Relaxed structures: F-43m AlSb(110) on C2/m Y2Si2O7(110)

4 cells of AlSb(110) on 4 of Y2Si2O7(110), with [1-12] along [1-1-2]; the film is strained by +3.3% and −4.7% in the plane and +0.3% along its normal. The learned potential PET-MAD placed the film on the substrate, for up to three pairs of terminations. DFT then relaxed up to 6 Å on each side of the interface, with the rest of the substrate held and the rest of the film rigid, and the same atoms of each slab alone.

The interface (44 Al, 112 O, 44 Sb, 32 Si and 32 Y atoms), relaxed in r2SCAN+rVV10:
264
Lattice="-5.4169 5.6056 0 -8.037 -11.2112 0 0 0 57.6" pbc="T T F"
O -8.428 -8.483 6.613
O -9.128 -2.878 6.613
O -4.41 -2.878 6.613
O -5.109 2.728 6.613
O -10.616 -5.205 6.874
O -5.899 -5.205 6.874
O -6.598 0.401 6.874
O -1.88 0.401 6.874
Y -11.618 -7.087 7.225
Y -6.9 -7.087 7.225
Y -7.6 -1.481 7.225
Y -2.882 -1.481 7.225
Si -9.254 -9.509 7.557
Si -9.954 -3.903 7.557
Si -5.236 -3.903 7.557
Si -5.935 1.703 7.557
O -10.387 -8.528 8.285
O -11.086 -2.922 8.285
O -6.369 -2.922 8.285
O -7.068 2.684 8.285
O -8.302 -10.029 8.815
O -9.001 -4.424 8.815
O -4.284 -4.424 8.815
O -4.983 1.182 8.815
O -12.313 -6.684 9.226
O -7.595 -6.684 9.226
O -8.294 -1.078 9.226
O -3.577 -1.078 9.226
Si -13.191 -5.492 9.934
Si -8.473 -5.492 9.934
Si -9.172 0.114 9.934
Si -4.455 0.114 9.934
Y -10.863 -8.12 10.428
Y -6.145 -8.12 10.428
Y -6.844 -2.514 10.428
Y -2.127 -2.514 10.428
O -9.713 -6.18 10.726
O -4.995 -6.18 10.726
O -5.694 -0.574 10.726
O -0.977 -0.574 10.726
O -12.275 -4.586 10.934
O -7.557 -4.586 10.934
O -8.256 1.02 10.934
O -3.538 1.02 10.934
O -9.415 -8.848 12.078
O -7.291 -7.194 12.107
O -10.114 -3.242 12.078
O -5.396 -3.242 12.078
O -7.99 -1.589 12.107
O -3.272 -1.589 12.107
O -6.095 2.363 12.078
O -3.971 4.017 12.107
Y -10.834 -5.319 12.506
Y -6.116 -5.319 12.506
Y -6.815 0.287 12.506
Y -2.098 0.287 12.506
Si -8.49 -7.849 12.979
Si -9.19 -2.243 12.979
Si -4.472 -2.243 12.979
Si -5.171 3.362 12.979
O -9.415 -6.705 13.687
O -10.114 -1.099 13.687
O -5.396 -1.099 13.687
O -6.095 4.506 13.687
O -7.776 -8.731 14.153
O -8.475 -3.125 14.153
O -3.757 -3.125 14.153
O -4.457 2.48 14.153
O -11.554 -5.151 14.62
O -6.836 -5.151 14.62
O -7.535 0.454 14.62
O -2.818 0.454 14.62
Si -7.061 -9.613 15.328
Si -7.76 -4.008 15.328
Si -3.043 -4.008 15.328
Si -3.742 1.598 15.328
Y -10.135 -6.537 15.801
Y -5.417 -6.537 15.801
Y -6.116 -0.932 15.801
Y -1.398 -0.932 15.801
O -8.261 -10.268 16.2
O -8.96 -4.662 16.2
O -4.242 -4.662 16.2
O -11.554 -3.008 16.229
O -6.836 -3.008 16.229
O -4.942 0.944 16.2
O -7.535 2.597 16.229
O -2.818 2.597 16.229
O -8.715 -7.285 17.461
O -11.309 -5.632 17.491
O -6.591 -5.632 17.491
O -9.415 -1.68 17.461
O -4.697 -1.68 17.461
O -7.291 -0.026 17.491
O -2.573 -0.026 17.491
O -5.396 3.926 17.461
Y -9.435 -9.362 17.889
Y -10.135 -3.756 17.889
Y -5.417 -3.756 17.889
Y -6.116 1.849 17.889
Si -12.509 -6.286 18.362
Si -7.791 -6.286 18.362
Si -8.49 -0.68 18.362
Si -3.773 -0.68 18.362
O -8.016 -10.748 19.07
O -8.715 -5.142 19.07
O -3.998 -5.142 19.07
O -4.697 0.463 19.07
O -11.794 -7.168 19.537
O -7.077 -7.168 19.537
O -7.776 -1.563 19.537
O -3.058 -1.563 19.537
O -10.855 -3.588 20.003
O -6.137 -3.589 20.003
O -6.836 2.017 20.003
O -2.118 2.017 20.003
Si -11.08 -8.05 20.712
Si -6.362 -8.05 20.712
Si -7.061 -2.445 20.712
Si -2.344 -2.445 20.712
Y -9.435 -4.975 21.184
Y -4.718 -4.975 21.184
Y -5.417 0.631 21.184
Y -0.699 0.631 21.184
O -7.562 -8.705 21.583
O -10.155 -7.051 21.612
O -5.438 -7.051 21.612
O -8.261 -3.099 21.583
O -3.543 -3.099 21.583
O -6.137 -1.446 21.612
O -1.419 -1.446 21.612
O -4.242 2.506 21.583
O -7.953 -5.689 22.629
O -8.749 -0.088 22.644
O -5.893 -3.998 22.89
O -3.954 -0.116 22.851
O -1.8 1.489 22.936
O -12.639 -5.778 22.957
O -6.538 1.412 23.007
Y -8.665 -7.757 23.141
O -10.543 -4.123 23.06
Y -9.397 -2.153 23.309
Y -4.702 -2.185 23.283
Y -5.416 3.388 23.327
Si -7.012 -4.869 23.672
Si -7.854 0.763 23.703
Si -3.028 0.849 23.782
Si -11.764 -4.779 23.916
O -6.142 -6.088 24.368
O -3.25 -3.628 24.443
O -3.901 2.067 24.433
O -7.355 -9.235 24.501
O -7.52 -0.614 24.611
O -7.884 -3.893 24.669
O -2.408 -0.068 25.014
O -8.949 -7.007 25.088
O -11.148 -5.551 25.281
O -10.115 -2.226 25.514
O -5.349 -1.832 25.48
O -5.742 3.943 25.525
Si -5.551 -6.457 25.861
Si -6.529 -0.769 25.924
Si -10.077 -6.467 26.115
Si -1.561 -0.826 26.224
O -6.061 0.726 26.233
Y -8.251 -8.736 26.38
O -4.558 -5.344 26.386
Y -4.551 2.272 26.55
Y -8.723 -3.428 26.624
Y -4.002 -3.284 26.555
O -10.503 -7.912 26.739
O -6.879 -6.739 26.755
O -2.451 -1.87 27.038
O -7.457 -1.532 27.093
O -9.231 -5.57 27.24
O -1.035 0.459 27.172
Al -7.701 -6.172 28.304
Al -8.496 -10.625 28.938
Sb -6.561 -8.752 28.886
Sb -6.119 -4.07 28.863
Al -7.019 -1.594 28.887
Sb -4.932 -0.024 28.975
Sb -4.62 3.974 29.12
Al -6.226 2.107 29.759
Sb -9.174 -5.802 30.841
Sb -8.835 -1.466 30.901
Al -4.806 -4.784 31.087
Al -10.554 -3.508 31.083
Sb -1.895 1.236 31.106
Al -11.083 -7.565 31.189
Sb -2.858 -3.017 31.249
Al -3.806 -0.519 31.28
Al -7.947 -6.187 33.197
Al -7.36 -1.933 33.168
Al -8.47 -10.371 33.294
Sb -6.596 -8.54 33.256
Sb -6.115 -4.324 33.327
Sb -5.413 -0.175 33.333
Al -6.58 2.229 33.31
Sb -4.662 4.035 33.276
Al -11.263 -7.582 35.454
Sb -9.375 -5.769 35.454
Al -4.536 -4.779 35.454
Al -10.608 -3.378 35.454
Sb -2.648 -2.966 35.454
Sb -8.72 -1.565 35.454
Al -3.881 -0.575 35.454
Sb -1.993 1.238 35.454
Al -8.555 -10.385 37.64
Sb -6.667 -8.572 37.64
Al -7.9 -6.181 37.64
Sb -6.012 -4.368 37.64
Al -7.245 -1.977 37.64
Sb -5.357 -0.163 37.64
Al -6.59 2.227 37.64
Sb -4.702 4.041 37.64
Al -11.263 -7.582 39.827
Sb -9.375 -5.769 39.827
Al -4.536 -4.779 39.827
Al -10.608 -3.378 39.827
Sb -2.648 -2.966 39.827
Sb -8.72 -1.565 39.827
Al -3.881 -0.575 39.827
Sb -1.993 1.238 39.827
Al -8.555 -10.385 42.013
Sb -6.667 -8.572 42.013
Al -7.9 -6.181 42.013
Sb -6.012 -4.368 42.013
Al -7.245 -1.977 42.013
Sb -5.357 -0.163 42.013
Al -6.59 2.227 42.013
Sb -4.702 4.041 42.013
Al -11.263 -7.582 44.199
Sb -9.375 -5.769 44.2
Al -4.536 -4.779 44.199
Al -10.608 -3.378 44.199
Sb -2.648 -2.966 44.2
Sb -8.72 -1.565 44.2
Al -3.881 -0.575 44.199
Sb -1.993 1.238 44.2
Al -8.537 -10.403 46.36
Sb -6.643 -8.588 46.407
Al -7.881 -6.199 46.36
Sb -5.988 -4.384 46.407
Al -7.226 -1.995 46.36
Sb -5.333 -0.18 46.407
Al -6.571 2.21 46.36
Sb -4.678 4.024 46.407
Sb -9.391 -5.771 48.522
Sb -2.664 -2.969 48.522
Sb -8.736 -1.567 48.522
Sb -2.009 1.236 48.522
Al -11.292 -7.587 48.664
Al -4.565 -4.784 48.664
Al -10.637 -3.383 48.664
Al -3.91 -0.58 48.664
Al -8.049 -10.445 50.169
Al -7.394 -6.241 50.169
Al -6.739 -2.037 50.169
Al -6.084 2.167 50.169
Sb -6.464 -8.561 51.002
Sb -5.809 -4.357 51.002
Sb -5.154 -0.152 51.002
Sb -4.499 4.052 51.002

The strained slab of F-43m AlSb(110) alone (44 Al and 44 Sb atoms), relaxed in r2SCAN+rVV10:
88
Lattice="-5.4169 5.6056 0 -8.037 -11.2112 0 0 0 35.84" pbc="T T F"
Sb -6.452 -8.569 6.746
Sb -5.798 -4.365 6.745
Sb -5.142 -0.159 6.745
Sb -4.487 4.044 6.745
Al -8.042 -10.453 7.576
Al -7.387 -6.249 7.576
Al -6.731 -2.044 7.575
Al -6.076 2.16 7.575
Al -11.28 -7.589 9.083
Al -4.554 -4.785 9.083
Al -10.626 -3.384 9.083
Al -3.898 -0.582 9.083
Sb -9.383 -5.773 9.224
Sb -2.655 -2.971 9.224
Sb -8.727 -1.569 9.223
Sb -2 1.233 9.225
Sb -6.633 -8.591 11.343
Sb -5.978 -4.387 11.343
Sb -5.323 -0.182 11.343
Sb -4.668 4.021 11.343
Al -8.526 -10.408 11.385
Al -7.871 -6.204 11.385
Al -7.216 -1.999 11.385
Al -6.561 2.205 11.385
Al -11.251 -7.598 13.547
Sb -9.363 -5.785 13.547
Al -4.524 -4.795 13.547
Al -10.596 -3.394 13.547
Sb -2.636 -2.982 13.547
Sb -8.708 -1.581 13.547
Al -3.869 -0.591 13.547
Sb -1.981 1.222 13.547
Al -8.542 -10.401 15.733
Sb -6.654 -8.588 15.733
Al -7.887 -6.197 15.733
Sb -5.999 -4.384 15.733
Al -7.232 -1.992 15.733
Sb -5.344 -0.179 15.733
Al -6.577 2.212 15.733
Sb -4.689 4.025 15.733
Al -11.251 -7.598 17.919
Sb -9.363 -5.785 17.92
Al -4.524 -4.795 17.919
Al -10.596 -3.394 17.919
Sb -2.636 -2.982 17.92
Sb -8.708 -1.581 17.92
Al -3.869 -0.591 17.919
Sb -1.981 1.222 17.92
Al -8.542 -10.401 20.106
Sb -6.654 -8.588 20.106
Al -7.887 -6.197 20.106
Sb -5.999 -4.384 20.106
Al -7.232 -1.992 20.106
Sb -5.344 -0.179 20.106
Al -6.577 2.212 20.106
Sb -4.689 4.025 20.106
Al -11.251 -7.598 22.292
Sb -9.363 -5.785 22.292
Al -4.524 -4.795 22.292
Al -10.596 -3.394 22.292
Sb -2.636 -2.982 22.292
Sb -8.708 -1.581 22.292
Al -3.869 -0.591 22.292
Sb -1.981 1.222 22.292
Al -8.524 -10.419 24.453
Sb -6.63 -8.604 24.499
Al -7.869 -6.215 24.453
Sb -5.975 -4.4 24.499
Al -7.214 -2.011 24.453
Sb -5.32 -0.196 24.499
Al -6.559 2.194 24.453
Sb -4.665 4.008 24.499
Sb -9.378 -5.787 26.614
Sb -2.651 -2.984 26.614
Sb -8.723 -1.583 26.614
Sb -1.996 1.22 26.614
Al -11.28 -7.603 26.757
Al -4.553 -4.8 26.757
Al -10.625 -3.398 26.757
Al -3.898 -0.595 26.757
Al -8.037 -10.461 28.262
Al -7.382 -6.257 28.262
Al -6.727 -2.053 28.262
Al -6.072 2.152 28.262
Sb -6.451 -8.577 29.095
Sb -5.796 -4.372 29.095
Sb -5.141 -0.168 29.095
Sb -4.486 4.036 29.095
